Relaxed crystal structures

MnMo2O7 (P312), relaxed in r2SCAN+U:
{"group": "P312", "cell": {"a": 5.339, "c": 7.66}, "sites": [["Mn", "1a", 0, 0, 0], ["Mo", "2h", "1/3", "2/3", 0.2543], ["O", "1d", "1/3", "2/3", 0.5], ["O", "6l", 0.2863, 0.3415, 0.174]]}

Mn2V2O7 (P-31m), relaxed in r2SCAN+U:
{"group": "P-31m", "cell": {"a": 5.156, "c": 7.149}, "sites": [["Mn", "2c", "1/3", "2/3", 0], ["V", "2e", 0, 0, 0.2529], ["O", "1b", 0, 0, 0.5], ["O", "6k", 0.3092, 0, 0.168]]}

Mn2Mo2O9 (R-3), relaxed in r2SCAN+U:
{"group": "R-3", "cell": {"a": 6.265, "c": 23.572}, "sites": [["Mn", "6c", 0, 0, 0.0739], ["Mo", "6c", 0, 0, 0.2309], ["O", "3a", 0, 0, 0], ["O", "6c", 0, 0, 0.1557], ["O", "18f", 0.3031, 0.1136, 0.2553]]}

CdMnO2 (P3m1), relaxed in r2SCAN+U:
{"group": "P3m1", "cell": {"a": 3.488, "c": 5.623}, "sites": [["Mn", "1b", "1/3", "2/3", 0], ["Cd", "1c", "2/3", "1/3", 0.5079], ["O", "1b", "1/3", "2/3", 0.3634], ["O", "1c", "2/3", "1/3", 0.9019]]}
